Relaxed surfaces of Cd2SnO4 (R-3)

Miller indices refer to the conventional cell with roughly a = 15.1 Å, c = 9.8 Å. A slab's termination, or an adsorbate's site, needn't be the most stable one. Unless it was free, the lattice is the bulk crystal's, which may come from another functional.

A (10-10) slab (36 Cd, 72 O and 18 Sn atoms), relaxed in r2SCAN with the first 48 atoms held:
126
Lattice="9.7282 0 0 0 15.1329 0 0 0 27.7897" pbc="T T F"
O 2.592 2.481 11.558
O 3.893 12.722 11.599
O 0.651 12.458 11.67
O 5.835 2.411 11.822
O 9.077 2.675 11.751
O 7.136 12.652 11.863
Cd 3.946 4.378 12.31
Sn 4.054 1.175 12.493
Sn 7.297 3.874 12.486
Cd 0.862 4.34 12.65
O 2.488 10.413 12.721
Cd 7.347 0.8 12.815
O 5.444 14.784 12.888
O 2.52 15.052 12.876
Cd 0.703 1.076 13.018
O 8.686 10.505 13.004
O 8.974 14.585 13.109
O 5.763 10.381 13.242
Sn 8.916 12.615 13.269
O 5.763 4.833 13.382
O 8.686 4.977 13.609
Cd 2.54 13.02 13.617
O 2.488 5.268 13.67
Cd 5.624 12.706 13.754
Cd 0.862 9.994 14.035
O 3.997 2.298 14.119
O 7.527 2.589 14.181
Cd 3.946 9.68 14.173
O 0.723 2.733 14.407
Sn 7.297 10.084 14.521
O 0.723 12.319 14.548
O 7.24 8.114 14.681
Cd 5.782 6.491 14.772
O 7.527 12.195 14.786
O 3.966 7.648 14.913
O 1.042 7.916 14.902
Cd 8.867 6.767 14.975
Cd 5.624 3.227 15.14
O 3.997 12.287 15.069
Sn 8.916 3.693 15.304
Sn 2.431 6.391 15.296
Cd 2.54 3.189 15.48
O 9.077 10.047 15.927
O 7.136 4.892 16.039
O 0.651 5.155 15.967
O 5.835 10.241 16.119
O 3.893 5.086 16.231
O 2.592 9.977 16.191
O 6.116 10.007 7.449
O 9.402 10.089 7.355
O 2.69 10.283 7.416
Cd 0.287 8.144 7.765
Cd 7.562 11.445 8.135
O 8.152 7.087 8.17
Sn 1.101 11.187 8.243
Cd 4.39 11.398 8.221
O 1.892 6.849 8.266
Sn 6.747 8.455 8.499
O 5.354 3.255 8.641
O 1.924 3.295 8.741
O 5.181 7.329 8.732
O 8.654 2.983 8.803
Cd 3.323 8.517 8.796
O 9.304 12.41 8.837
Cd 8.412 5.141 9.14
Sn 2.066 5.211 9.328
O 2.417 12.445 9.257
O 5.851 12.595 9.308
Cd 5.455 5.264 9.365
Cd 3.744 2.29 9.56
Cd 6.834 2.08 9.666
O 1.264 9.986 9.923
Sn 0.427 2.554 10.007
O 7.448 9.581 9.975
O 0.714 0.588 10.107
O 4.115 10.08 10.145
Cd 9.001 14.008 10.337
O 7.172 0.046 10.442
O 4.244 0.284 10.5
O 0.514 4.82 10.468
O 3.579 5.496 10.475
Cd 2.301 14.3 10.597
O 7.092 4.924 10.816
Cd 9.132 10.589 10.858
Sn 2.637 11.201 10.942
Sn 5.657 13.896 10.864
Cd 5.963 10.726 11.126
Cd 0.522 11.973 16.664
Sn 3.849 11.498 16.848
Sn 0.828 8.803 16.926
Cd 7.081 12.111 16.931
O 9.122 2.643 16.974
Cd 4.185 8.399 17.193
O 2.907 2.07 17.315
O 5.972 2.746 17.322
O 2.241 7.282 17.29
O 9.041 7.52 17.347
Cd 7.213 8.691 17.453
O 2.37 12.619 17.645
O 5.771 6.978 17.683
Sn 6.059 5.013 17.782
O 8.766 13.118 17.815
O 5.221 12.714 17.867
Cd 9.379 5.487 18.123
Cd 2.742 5.276 18.23
Cd 1.031 2.302 18.425
Sn 4.42 2.355 18.462
O 0.634 10.105 18.482
O 4.068 10.255 18.532
Cd 7.802 2.425 18.649
O 4.561 4.272 19.048
O 7.56 4.584 18.987
O 6.91 10.29 18.953
Cd 3.163 14.182 18.994
O 1.305 0.237 19.057
O 1.131 4.311 19.149
Sn 9.467 14.244 19.291
O 4.594 0.718 19.523
Sn 5.385 11.512 19.547
O 8.062 0.48 19.62
Cd 2.096 11.302 19.569
Cd 8.651 11.254 19.654
Cd 6.198 14.556 20.025
O 0.369 12.692 20.341
O 3.795 12.417 20.374
O 6.811 12.61 20.435

A (10-10) slab (36 Cd, 72 O and 18 Sn atoms), relaxed in r2SCAN with the first 52 atoms held:
126
Lattice="9.7282 0 0 0 15.1329 0 0 0 29.5066" pbc="T T F"
Sn 8.916 3.693 11.794
Cd 2.54 3.189 11.97
O 9.077 10.047 12.417
O 7.136 4.892 12.529
O 0.651 5.155 12.457
O 5.835 10.241 12.609
O 3.893 5.086 12.721
O 2.592 9.977 12.681
Cd 0.703 11.944 13.168
Sn 4.054 11.44 13.344
Sn 0.812 8.741 13.352
Cd 7.347 11.906 13.509
O 8.974 2.846 13.58
O 2.201 7.217 13.746
O 9.005 7.485 13.735
Cd 4.104 8.366 13.673
O 5.444 2.938 13.862
Cd 7.188 8.642 13.877
O 5.731 7.018 13.967
O 2.52 2.814 14.1
Sn 5.674 5.049 14.127
O 2.52 12.4 14.241
Cd 9.025 5.453 14.476
O 5.444 12.544 14.467
O 8.974 12.835 14.529
Cd 2.381 5.139 14.613
Cd 7.347 2.427 14.894
Cd 0.703 2.113 15.031
O 0.754 9.865 14.978
O 4.285 10.155 15.039
O 7.208 10.299 15.266
Sn 4.054 2.518 15.379
O 7.208 4.752 15.407
O 3.997 0.548 15.539
O 4.285 4.628 15.644
Cd 2.54 14.057 15.63
O 0.723 0.081 15.772
O 7.527 0.349 15.76
Cd 5.624 14.333 15.833
O 0.754 4.72 15.927
Cd 2.381 10.793 15.998
Sn 5.674 11.259 16.162
Sn 8.916 13.958 16.155
Cd 9.025 10.755 16.339
O 5.835 2.481 16.785
O 7.136 12.722 16.826
O 3.893 12.458 16.897
O 9.077 2.411 17.049
O 2.592 2.675 16.978
O 0.651 12.652 17.09
Cd 7.188 4.378 17.537
Sn 0.812 3.874 17.713
O 8.506 2.548 8.193
O 2.8 2.565 8.396
Cd 7.198 0.616 8.76
O 5.621 2.292 8.817
Cd 0.794 3.231 8.961
Cd 4.001 4.225 9.024
O 5.257 14.71 9.144
Sn 7.202 3.622 9.214
Sn 3.863 1.06 9.275
O 8.651 14.234 9.258
O 5.894 5.101 9.383
O 8.45 10.56 9.522
O 2.261 15.021 9.463
O 5.465 10.55 9.692
O 1.158 11.621 9.658
Cd 5.526 12.776 10.009
O 8.742 4.782 10.062
Sn 9.063 12.48 10.105
O 2.363 4.947 10.248
Cd 0.595 9.683 10.309
Cd 0.343 0.37 10.515
Cd 2.423 13.19 10.511
Cd 3.852 9.707 10.769
O 7.534 2.441 10.888
Sn 7.032 10.097 10.883
O 0.634 2.432 11.047
O 7.149 8.112 11.125
O 3.87 1.667 11.171
Cd 5.734 6.372 11.231
O 3.892 7.581 11.274
O 0.99 7.855 11.341
O 7.356 12.21 11.257
Cd 8.769 6.707 11.448
O 4.019 12.284 11.56
O 0.385 13.468 11.554
Sn 2.387 6.296 11.737
Cd 5.697 2.326 11.844
Cd 4.031 5.24 17.663
Sn 7.341 1.27 17.769
O 5.709 10.415 17.947
O 9.343 9.231 17.952
Cd 0.959 0.86 18.058
O 2.373 10.489 18.25
O 8.738 14.844 18.166
O 5.836 15.119 18.233
Cd 3.994 1.194 18.276
O 5.858 5.899 18.336
O 2.579 14.587 18.382
O 9.095 5.135 18.46
O 2.195 5.126 18.618
Sn 2.696 12.603 18.623
Cd 5.876 12.992 18.737
Cd 9.385 7.197 18.992
Cd 7.305 9.51 18.995
Cd 9.133 13.016 19.198
O 7.365 2.619 19.259
O 0.986 2.785 19.444
Sn 0.665 10.219 19.402
Cd 4.203 9.923 19.497
O 8.57 11.078 19.848
O 4.263 12.15 19.814
O 7.467 7.678 20.044
O 1.279 12.14 19.985
O 3.834 2.466 20.123
Sn 5.865 6.506 20.231
O 1.077 8.465 20.248
Sn 2.526 3.944 20.293
O 4.471 7.989 20.362
Cd 5.727 3.342 20.482
Cd 8.934 4.336 20.545
O 4.107 5.274 20.689
Cd 2.53 6.95 20.747
O 6.928 5.001 21.111
O 1.222 5.019 21.314

A (0001) slab (48 Cd, 96 O and 24 Sn atoms), relaxed in r2SCAN:
168
Lattice="15.1329 0 0 7.5664 13.1054 0 0 0 26.192" pbc="T T F"
O 3.493 1.138 7.044
O 12.401 2.456 7.044
O 6.806 9.512 7.044
O 6.943 0.639 7.158
O 11.108 5.693 7.158
O 4.648 6.773 7.158
Cd 14.243 3.445 7.398
Cd 20.161 10.612 7.398
Cd 10.995 12.154 7.398
O 14.963 5.443 7.466
O 18.071 10.237 7.466
O 12.365 10.531 7.466
Cd 13.164 6.529 7.665
Cd 18.03 8.136 7.665
Cd 14.205 11.547 7.665
Sn 5.294 1.431 7.832
Sn 11.247 3.869 7.832
Sn 6.159 7.806 7.832
O 10.235 0.047 8.034
O 2.49 4.218 8.034
O 9.975 8.84 8.034
Cd 8.581 1.288 8.642
Cd 4.392 5.03 8.642
Cd 9.727 6.787 8.642
Cd 12.048 0.88 8.758
Cd 2.305 2.232 8.758
O 5.465 3.09 8.813
O 9.724 3.188 8.813
O 7.51 6.827 8.813
Cd 8.347 9.994 8.758
Sn 16.222 5.151 9.132
O 17.008 6.984 9.09
O 12.677 7.99 9.09
Sn 11.482 9.586 9.132
O 15.714 11.237 9.09
Sn 17.694 11.474 9.132
O 5.097 0.057 9.295
O 15.33 3.133 9.262
O 12.535 4.386 9.295
O 5.067 8.663 9.295
O 10.181 11.368 9.262
O 19.887 11.71 9.262
O 2.756 1.107 10.485
O 12.796 1.833 10.485
O 14.711 5.47 10.512
O 18.173 10.005 10.512
O 7.147 10.165 10.485
O 12.515 10.736 10.512
O 7.624 1.083 10.614
O 4.692 5.962 10.614
O 10.383 6.061 10.614
Cd 12.719 6.468 10.647
Cd 18.305 7.78 10.647
Cd 14.375 11.962 10.647
Sn 13.839 3.516 10.753
Sn 20.301 10.226 10.753
Sn 11.259 12.468 10.753
Cd 5.724 2.061 10.851
Cd 10.486 3.927 10.851
Cd 6.489 7.118 10.851
O 17.371 4.542 10.975
O 10.381 8.896 10.975
O 17.647 12.773 10.975
Cd 12.03 0.523 12.02
Cd 2.004 2.426 12.02
Cd 8.665 10.157 12.02
O 5.133 0.022 12.2
O 9.87 2.369 12.154
O 4.683 3.373 12.154
O 12.547 4.434 12.2
O 8.146 7.363 12.154
O 5.019 8.649 12.2
Sn 8.791 0.7 12.264
O 15.071 3.062 12.263
Sn 3.777 5.143 12.264
Sn 10.132 7.263 12.264
O 20.079 11.521 12.263
O 10.249 11.628 12.263
Cd 15.867 5.402 12.413
Cd 11.878 9.769 12.413
Cd 17.654 11.04 12.413
O 17.713 6.911 12.591
O 12.262 7.415 12.591
O 15.423 11.885 12.591
O 7.276 1.221 13.601
O 10.438 5.691 13.601
O 4.986 6.194 13.601
Cd 5.046 2.066 13.779
Cd 10.821 3.337 13.779
Cd 6.833 7.703 13.779
O 12.45 1.477 13.929
O 2.621 1.585 13.929
Sn 12.568 5.842 13.928
Sn 18.922 7.963 13.928
O 7.629 10.043 13.929
Sn 13.908 12.406 13.928
O 17.68 4.456 13.992
O 14.553 5.742 14.038
O 10.152 8.671 13.992
O 18.016 9.732 14.038
O 12.829 10.736 14.038
O 17.566 13.083 13.992
Cd 14.034 2.948 14.172
Cd 20.695 10.68 14.172
Cd 10.669 12.583 14.172
O 5.053 0.333 15.217
O 12.318 4.209 15.217
O 5.328 8.563 15.217
Cd 16.211 5.988 15.341
Cd 12.213 9.178 15.341
Cd 16.975 11.045 15.341
Sn 11.441 0.637 15.438
Sn 2.398 2.879 15.438
Sn 8.861 9.589 15.438
Cd 8.324 1.143 15.545
Cd 4.395 5.325 15.545
Cd 9.981 6.637 15.545
O 12.316 7.044 15.578
O 18.007 7.144 15.578
O 15.075 12.023 15.578
O 10.184 2.369 15.68
O 15.552 2.941 15.707
O 4.526 3.101 15.68
O 7.989 7.635 15.68
O 9.904 11.272 15.707
O 19.943 11.998 15.707
O 2.812 1.396 16.93
O 12.518 1.737 16.93
O 17.632 4.443 16.897
O 10.164 8.719 16.897
O 7.369 9.972 16.93
O 17.602 13.049 16.897
Sn 5.005 1.632 17.06
O 6.986 1.868 17.102
Sn 11.217 3.519 17.06
O 10.022 5.115 17.102
O 5.692 6.122 17.102
Sn 6.477 7.955 17.06
Cd 14.352 3.112 17.434
O 15.19 6.278 17.379
O 12.975 9.917 17.379
O 17.234 10.016 17.379
Cd 20.395 10.874 17.434
Cd 10.651 12.225 17.434
Cd 12.973 6.318 17.55
Cd 18.308 8.076 17.55
Cd 14.118 11.817 17.55
O 12.725 4.265 18.158
O 20.21 8.887 18.158
O 12.464 13.058 18.158
Sn 16.54 5.3 18.36
Sn 11.453 9.236 18.36
Sn 17.406 11.674 18.36
Cd 8.494 1.559 18.527
Cd 4.669 4.97 18.527
Cd 9.536 6.577 18.527
O 10.335 2.574 18.726
O 4.629 2.868 18.726
O 7.736 7.663 18.726
Cd 11.704 0.952 18.794
Cd 2.539 2.494 18.794
Cd 8.457 9.66 18.794
O 18.051 6.332 19.034
O 11.591 7.412 19.034
O 15.757 12.467 19.034
O 15.893 3.594 19.148
O 10.299 10.65 19.148
O 19.207 11.967 19.148

A (10-11) slab (24 Cd, 48 O and 12 Sn atoms), relaxed in r2SCAN with the first 32 atoms held:
84
Lattice="9.3193 0 0 -2.9672 8.8343 0 0 0 29.6356" pbc="T T F"
Cd 2.204 1.696 12.166
Cd 5.864 2.628 12.164
Cd 8.287 0.406 12.256
Sn 1.596 8.545 12.402
O -0.832 3.092 12.903
Cd 0.624 5.026 12.99
O 6.297 0.478 13.1
O -1.552 5.982 13.184
O 1.466 6.915 13.513
O 0.605 0.703 13.63
O 1.968 3.335 13.651
O 3.574 0.84 13.972
O 5.198 3.293 14.078
Cd -1.053 7.877 14.088
Cd 7.066 4.365 14.437
Sn 0.299 2.428 14.634
Sn 3.504 2.861 15.001
Cd 6.056 0.924 15.198
Cd 1.888 6.246 15.548
O 7.924 1.996 15.557
O 0.229 4.449 15.664
O 1.835 1.953 15.985
O 3.198 4.586 16.005
O -0.631 7.208 16.123
O 6.825 4.811 16.536
O 2.388 8.141 16.452
Cd 3.178 0.263 16.646
O 4.635 2.196 16.733
Sn -0.76 5.578 17.234
Cd 4.835 4.883 17.38
Cd 7.258 2.66 17.472
Cd 1.598 3.593 17.47
O 1.94 5.335 7.837
Cd 7.925 1.625 7.904
O 0.381 0.39 8.103
O 5.789 2.176 8.225
Cd 0.337 6.601 8.306
O 5.082 5.907 8.426
O 4.031 8.44 8.507
O 0.933 8.699 8.508
O -0.863 3.594 8.672
Cd 6.21 4.191 8.75
Cd 1.382 3.624 8.772
Sn 5.87 7.642 8.928
O -1.571 6.787 9.161
Cd 3.142 6.394 9.255
Cd 2.112 0.439 9.502
Sn 5.487 0.654 9.481
O 1.038 2.335 10.428
O 7.316 1.637 10.631
Sn -0.832 3.306 10.742
O 0.099 5.16 10.847
O 2.582 7.851 10.751
O 6.764 4.469 10.951
O 6.026 7.572 10.961
O 4.312 1.431 11.08
Sn -1.606 6.385 11.21
O -0.435 8.155 11.596
O 1.271 5.968 18.039
Sn 2.441 7.738 18.425
O -0.509 3.858 18.555
O 6.358 0.819 18.685
O 4.129 6.551 18.675
O 3.703 0.129 18.788
Sn 4.634 1.982 18.893
O -1.747 6.272 18.884
O 5.806 3.651 19.005
O 2.765 2.954 19.208
Cd 1.691 4.85 20.134
Sn 7.635 4.635 20.155
Cd -2.306 7.729 20.381
O 2.406 7.336 20.475
Sn 4.285 6.481 20.707
Cd 6.912 1.098 20.886
Cd 2.421 1.665 20.864
O 4.666 1.695 20.963
O -0.097 5.424 21.128
O 6.124 5.683 21.128
O 5.073 8.216 21.209
Cd 0.498 7.522 21.33
O 7.333 3.112 21.41
O 3.422 4.899 21.532
Cd 5.197 3.664 21.731
O -1.104 8.788 21.798

A (01-12) slab (36 Cd, 72 O and 18 Sn atoms), relaxed in r2SCAN with the first 56 atoms held:
126
Lattice="9.3193 0 0 0 15.1329 0 0 0 29.2666" pbc="T T F"
O 8.487 12.722 11.75
Sn 7.592 1.175 11.911
Cd 7.803 4.378 11.948
O 2.337 7.018 12.073
Sn 2.207 5.049 12.182
O 2.535 2.938 12.306
O 6.088 2.298 12.53
O 1.968 12.544 12.516
Cd 6.056 9.68 12.597
O 5.355 7.648 12.836
Cd 0.624 14.333 12.823
Sn 0.299 11.259 12.89
O 5.198 12.287 12.86
O 8.978 2.481 12.956
O 4.144 5.086 13.362
Sn 3.504 11.44 13.428
Cd 3.178 8.366 13.496
O 7.924 10.413 13.458
O 7.767 15.052 13.483
Cd 7.066 13.02 13.722
O 7.034 5.268 13.788
O 1.835 10.155 13.802
O 1.268 4.628 14.012
Sn 1.596 2.518 14.136
O 1.466 0.548 14.245
Cd 5.319 3.189 14.37
Sn 5.53 6.391 14.408
O 4.635 9.977 14.568
O 0.229 12.458 14.815
Cd 8.557 4.34 14.958
O 3.33 2.814 15.13
Cd 8.267 1.076 15.235
O 3.198 12.4 15.179
O 3.772 7.217 15.306
Cd 2.897 5.139 15.438
Cd 7.258 9.994 15.44
O 6.383 7.916 15.573
Cd 1.888 14.057 15.643
O 6.957 2.733 15.7
O 6.825 12.319 15.749
Cd 1.598 10.793 15.92
O 0.606 2.675 16.063
O 5.52 5.155 16.31
Sn 4.625 8.741 16.471
Cd 4.835 11.944 16.509
O 8.689 14.585 16.633
Sn 8.559 12.615 16.742
O 8.887 10.505 16.866
O 8.32 4.977 17.076
O 3.121 9.865 17.09
Cd 3.089 2.113 17.157
O 2.388 0.081 17.396
O 2.231 4.72 17.42
Cd 6.977 6.767 17.383
Sn 6.651 3.693 17.451
O 6.011 10.047 17.516
O 2.018 5.184 7.695
O 8.087 4.09 7.892
O 4.914 4.839 7.905
O 8.091 0.286 8.209
Cd 9.126 2.163 8.194
Cd 2.682 7.125 8.18
Sn 3.252 3.944 8.598
Cd 6.182 0.913 8.908
O 1.882 2.507 8.862
Cd 0.108 5.52 8.904
O 0.697 7.573 8.918
Sn 6.43 4.05 8.966
O 0.465 12.819 9.089
O 4.882 2.573 9.199
O 6.969 12.731 9.194
O 4.036 8.161 9.429
O 3.966 11.768 9.492
Sn 8.393 14.049 9.725
Cd 8.206 11.056 9.856
Sn 4.513 9.967 9.993
O 7.61 2.586 10.204
Cd 1.998 12.095 10.274
O 6.536 5.34 10.439
O 6.415 9.886 10.412
O 3.454 4.801 10.484
O 6.605 14.936 10.748
Cd 1.176 8.313 10.817
Cd 5.593 12.853 10.809
Cd 0.9 2.452 10.855
O 9.316 0.36 10.964
O 0.538 4.743 11.045
Cd 4.847 6.626 10.969
O 0.591 10.337 11.062
Cd 4.513 2.998 11.395
O 3.731 10.028 11.839
O 1.296 12.652 17.744
Sn 0.492 3.842 17.934
Cd 0.144 0.678 18.134
O 4.874 7.554 18.121
O 4.974 2.798 18.169
Cd 4.062 5.588 18.173
O 8.16 2.601 18.439
O 8.355 8.039 18.488
O 4.262 12.767 18.516
O 7.709 12.218 18.582
Sn 7.963 10.027 18.679
Sn 2.686 13.866 18.77
O 1.55 2.308 18.951
O 6.484 5.075 18.992
Cd 2.266 9.897 19.121
Cd 5.261 11.262 19.635
O 0.337 10.392 19.79
O 0.265 4.738 19.872
Cd 0.106 12.498 19.883
O 1.031 14.469 19.916
Cd 8.444 6.603 20.016
O 3.522 0.124 20.106
Cd 4.848 1.935 20.169
Cd 5.349 8.296 20.264
O 6.818 9.958 20.296
O 3.885 5.554 20.462
O 3.85 9.798 20.454
Sn 1.875 1.154 20.718
Cd 8.288 2.894 20.7
Cd 2.176 4.301 20.736
Sn 5.732 5.053 20.838
O 6.257 3.238 21.346
O 6.65 6.705 21.318
O 3.132 2.547 21.421
O 0.259 1.597 21.675
